Relaxed surfaces of B6Si (R-3m)

Miller indices refer to the conventional cell with roughly a = 6.2 Å, c = 11.9 Å. A slab's termination, or an adsorbate's site, needn't be the most stable one. Unless it was free, the lattice is the bulk crystal's, which may come from another functional.

A (10-14) slab with N added as an adsorbate (72 B, 1 N and 12 Si atoms), relaxed in RPBE with the first 43 atoms held:
85
Lattice="8.2171 0 0 0 12.4423 0 0 0 21.5677" pbc="T T F"
B 4.48 0.001 6.158
B 6.088 0.001 6.664
B 4.496 6.223 6.806
B 5.085 1.394 6.918
B 5.085 11.051 6.919
B 3.219 5.325 7.085
B 3.219 7.12 7.088
B 3.436 0.906 7.202
B 0.946 3.11 7.25
B 3.437 11.539 7.206
B 4.928 4.76 7.318
B 4.93 7.688 7.311
B 0.946 9.334 7.252
Si 7.916 0.001 7.372
B 2.308 2.111 7.748
Si 5.742 3.068 7.705
B 2.268 4.082 7.738
Si 7.798 6.222 7.72
B 2.272 8.366 7.743
Si 5.749 9.375 7.692
B 5.834 6.221 7.831
B 2.312 10.329 7.751
B 4.866 0.001 8.009
B 0.555 1.704 8.029
B 0.555 4.518 8.029
B 0.555 7.925 8.029
B 0.555 10.739 8.029
B 7.734 3.111 8.226
B 7.734 9.332 8.226
B 2.686 3.111 9.213
B 2.686 9.332 9.213
B 1.647 1.704 9.409
B 1.647 4.518 9.409
B 1.647 7.925 9.409
B 1.647 10.739 9.409
B 5.507 0 9.557
B 5.507 6.221 9.557
B 8.142 2.132 9.675
B 8.142 4.089 9.675
B 8.142 8.354 9.675
B 8.142 10.31 9.675
Si 2.468 0 9.957
Si 2.468 6.221 9.957
Si 4.625 3.114 9.779
Si 4.602 9.323 9.806
B 7.053 0.94 10.33
B 1.266 3.12 10.418
B 7.075 5.283 10.373
B 7.02 7.208 10.386
B 1.253 9.318 10.405
B 7.03 11.473 10.355
B 5.329 1.435 10.609
B 5.371 4.759 10.613
B 5.264 7.641 10.65
B 5.298 11.015 10.656
B 4.276 0.023 10.831
B 4.279 6.153 10.78
B 7.552 6.275 11.824
B 7.573 12.429 11.797
B 6.523 1.444 11.956
B 6.578 4.788 12.007
B 6.415 7.654 12.019
B 6.484 11.019 12.021
Si 1.279 6.89 12.053
B 1.211 2.964 12.171
B 1.201 9.032 12.19
Si 1.41 12.421 12.223
B 4.785 1.024 12.293
Si 7.512 3.088 12.32
B 4.865 5.203 12.287
B 4.759 7.047 12.308
Si 7.439 9.298 12.352
B 4.741 11.578 12.356
B 6.129 0.048 12.768
B 2.201 1.719 12.837
B 6.161 6.208 12.805
B 1.878 10.461 12.809
B 3.85 2.259 13.045
B 2.594 3.37 12.953
B 3.484 10.668 12.966
B 3.372 7.558 13.125
B 2.737 9.147 13.084
B 4.106 3.903 13.218
B 2.95 5.046 13.264
N 2.447 6.381 13.352

A (10-14) slab with N added as an adsorbate (72 B, 1 N and 12 Si atoms), relaxed in RPBE with the first 43 atoms held:
85
Lattice="8.2171 0 0 0 12.4423 0 0 0 21.5677" pbc="T T F"
B 4.48 0.001 6.158
B 6.088 0.001 6.664
B 4.496 6.223 6.806
B 5.085 1.394 6.918
B 5.085 11.051 6.919
B 3.219 5.325 7.085
B 3.219 7.12 7.088
B 3.436 0.906 7.202
B 0.946 3.11 7.25
B 3.437 11.539 7.206
B 4.928 4.76 7.318
B 4.93 7.688 7.311
B 0.946 9.334 7.252
Si 7.916 0.001 7.372
B 2.308 2.111 7.748
Si 5.742 3.068 7.705
B 2.268 4.082 7.738
Si 7.798 6.222 7.72
B 2.272 8.366 7.743
Si 5.749 9.375 7.692
B 5.834 6.221 7.831
B 2.312 10.329 7.751
B 4.866 0.001 8.009
B 0.555 1.704 8.029
B 0.555 4.518 8.029
B 0.555 7.925 8.029
B 0.555 10.739 8.029
B 7.734 3.111 8.226
B 7.734 9.332 8.226
B 2.686 3.111 9.213
B 2.686 9.332 9.213
B 1.647 1.704 9.409
B 1.647 4.518 9.409
B 1.647 7.925 9.409
B 1.647 10.739 9.409
B 5.507 0 9.557
B 5.507 6.221 9.557
B 8.142 2.132 9.675
B 8.142 4.089 9.675
B 8.142 8.354 9.675
B 8.142 10.31 9.675
Si 2.468 0 9.957
Si 2.468 6.221 9.957
Si 4.617 3.11 9.796
Si 4.613 9.32 9.783
B 7.033 0.948 10.321
B 7.035 11.489 10.317
B 1.259 3.112 10.425
B 7.074 5.277 10.385
B 7.045 7.195 10.389
B 1.268 9.343 10.416
B 5.308 1.419 10.627
B 5.348 4.778 10.619
B 5.302 7.643 10.621
B 5.318 11.004 10.62
B 4.278 6.192 10.766
B 4.273 12.428 10.847
B 7.572 6.261 11.834
B 7.558 12.438 11.756
B 6.502 1.424 11.967
B 6.524 4.795 12.01
B 6.448 7.644 12.022
B 6.518 10.991 11.961
B 1.199 3.164 12.22
Si 1.371 6.296 12.21
B 1.211 9.21 12.192
B 4.771 0.959 12.319
Si 7.473 3.105 12.344
B 4.787 5.227 12.278
B 4.742 7.118 12.264
Si 7.453 9.288 12.337
B 4.779 11.425 12.324
Si 1.284 12.416 12.296
B 2.106 1.658 12.742
N 2.119 7.93 12.681
B 6.123 12.427 12.739
B 2.152 4.62 12.784
B 6.115 6.208 12.79
B 3.581 8.219 12.766
B 2.051 10.69 12.757
B 3.681 10.275 12.933
B 3.826 2.203 12.991
B 3.843 4.007 12.984
B 2.548 3.122 13.212
B 2.492 9.312 13.399

A (10-14) slab (72 B and 12 Si atoms), relaxed in RPBE with the first 43 atoms held:
84
Lattice="8.2171 0 0 0 12.4423 0 0 0 21.5677" pbc="T T F"
B 4.48 0.001 6.158
B 6.088 0.001 6.664
B 4.496 6.223 6.806
B 5.085 1.394 6.918
B 5.085 11.051 6.919
B 3.219 5.325 7.085
B 3.219 7.12 7.088
B 3.436 0.906 7.202
B 0.946 3.11 7.25
B 3.437 11.539 7.206
B 4.928 4.76 7.318
B 4.93 7.688 7.311
B 0.946 9.334 7.252
Si 7.916 0.001 7.372
B 2.308 2.111 7.748
Si 5.742 3.068 7.705
B 2.268 4.082 7.738
Si 7.798 6.222 7.72
B 2.272 8.366 7.743
Si 5.749 9.375 7.692
B 5.834 6.221 7.831
B 2.312 10.329 7.751
B 4.866 0.001 8.009
B 0.555 1.704 8.029
B 0.555 4.518 8.029
B 0.555 7.925 8.029
B 0.555 10.739 8.029
B 7.734 3.111 8.226
B 7.734 9.332 8.226
B 2.686 3.111 9.213
B 2.686 9.332 9.213
B 1.647 1.704 9.409
B 1.647 4.518 9.409
B 1.647 7.925 9.409
B 1.647 10.739 9.409
B 5.507 0 9.557
B 5.507 6.221 9.557
B 8.142 2.132 9.675
B 8.142 4.089 9.675
B 8.142 8.354 9.675
B 8.142 10.31 9.675
Si 2.468 0 9.957
Si 2.468 6.221 9.957
Si 4.615 3.109 9.789
Si 4.615 9.321 9.787
B 7.036 0.948 10.324
B 7.032 11.489 10.315
B 1.265 3.106 10.424
B 7.05 5.257 10.375
B 7.048 7.18 10.382
B 1.252 9.332 10.417
B 5.311 1.424 10.627
B 5.314 4.782 10.627
B 5.315 7.646 10.628
B 5.314 11.008 10.618
B 4.275 6.212 10.789
B 4.272 12.431 10.839
B 7.541 6.214 11.825
B 7.567 12.428 11.755
B 6.513 1.421 11.97
B 6.49 4.773 12.009
Si 1.308 6.023 12.017
B 6.495 7.625 12.02
B 6.506 11.003 11.957
B 1.214 3.177 12.219
B 1.162 9.375 12.175
Si 1.312 12.405 12.22
B 4.777 0.948 12.314
Si 7.473 3.102 12.336
B 4.768 5.234 12.302
B 4.774 7.154 12.304
Si 7.439 9.311 12.347
B 4.786 11.462 12.321
B 2.154 1.617 12.749
B 6.139 12.433 12.748
B 6.119 6.193 12.801
B 2.214 10.736 12.781
B 2.193 4.594 12.911
B 3.968 8.482 12.907
B 3.85 2.193 13.011
B 3.862 3.975 13.029
B 2.556 9.212 13.036
B 3.801 10.217 13.01
B 2.556 3.079 13.261
